Relaxed surfaces of VO2 (P21/c)

Miller indices refer to the conventional cell with roughly a = 5.8 Å, b = 4.5 Å, c = 5.4 Å, beta = 122.7°. A slab's termination, or an adsorbate's site, needn't be the most stable one. Unless it was free, the lattice is the bulk crystal's, which may come from another functional.

A (011) slab (24 O and 12 V atoms, net moment 6 μB), relaxed in r2SCAN+U with the first 12 atoms held:
36
Lattice="5.9945 0 0 2.9872 6.2908 0 0 0 23.4129" pbc="T T F"
O 6.012 0.04 5.818
O 2.808 0.041 5.885
V 1.342 0.042 6.767
O 4.434 2.019 6.961
O 7.428 4.355 6.962
V 4.239 0.041 7.149
O 1.434 1.956 7.082
O 4.429 4.419 7.085
V 2.945 3.185 7.404
V 5.942 3.189 7.404
O 3.166 0.041 8.407
O 5.973 0.042 8.374
O 2.985 3.192 9.113
O 5.983 3.181 9.113
V 6.006 0.041 10.112
O 1.505 1.254 10.458
O 4.504 1.266 10.457
V 4.5 3.18 10.472
V 7.497 3.193 10.473
O 4.494 5.119 10.456
O 7.494 5.107 10.46
V 3.003 0.041 10.806
O 3.014 3.18 11.795
O 6.011 3.193 11.795
O 3.038 0.041 12.542
O 5.844 0.042 12.516
V 3.056 3.187 13.517
V 6.054 3.185 13.517
V 4.768 0.041 13.771
O 1.571 1.953 13.832
O 4.566 4.42 13.831
O 4.568 2.019 13.96
O 7.562 4.353 13.958
V 1.669 0.04 14.151
O 0.206 0.04 15.037
O 2.996 0.041 15.097
